Relaxed surfaces of Sr2Rh3 (R-3m)

Miller indices refer to the conventional cell with roughly a = 5.2 Å, c = 16.4 Å. A slab's termination, or an adsorbate's site, needn't be the most stable one. Unless it was free, the lattice is the bulk crystal's, which may come from another functional.

A (0001) slab (12 Rh and 8 Sr atoms), relaxed in r2SCAN:
20
Lattice="5.2185 0 0 -2.6093 4.5194 0 0 0 33.5418" pbc="T T F"
Sr 0 0 7.677
Rh -1.303 2.261 9.439
Rh 1.303 2.261 9.439
Rh 0 4.518 9.439
Sr 0 0 11.185
Sr 0 3.013 12.575
Rh 1.305 0.753 14.33
Rh 3.914 0.753 14.33
Rh 2.609 3.013 14.33
Sr 0 3.013 16.068
Sr 2.609 1.506 17.474
Rh 0 1.506 19.212
Rh -1.305 3.766 19.212
Rh 1.305 3.766 19.212
Sr 2.609 1.506 20.967
Sr 0 0 22.357
Rh 2.609 0.002 24.103
Rh 1.306 2.259 24.103
Rh 3.912 2.259 24.103
Sr 0 0 25.865
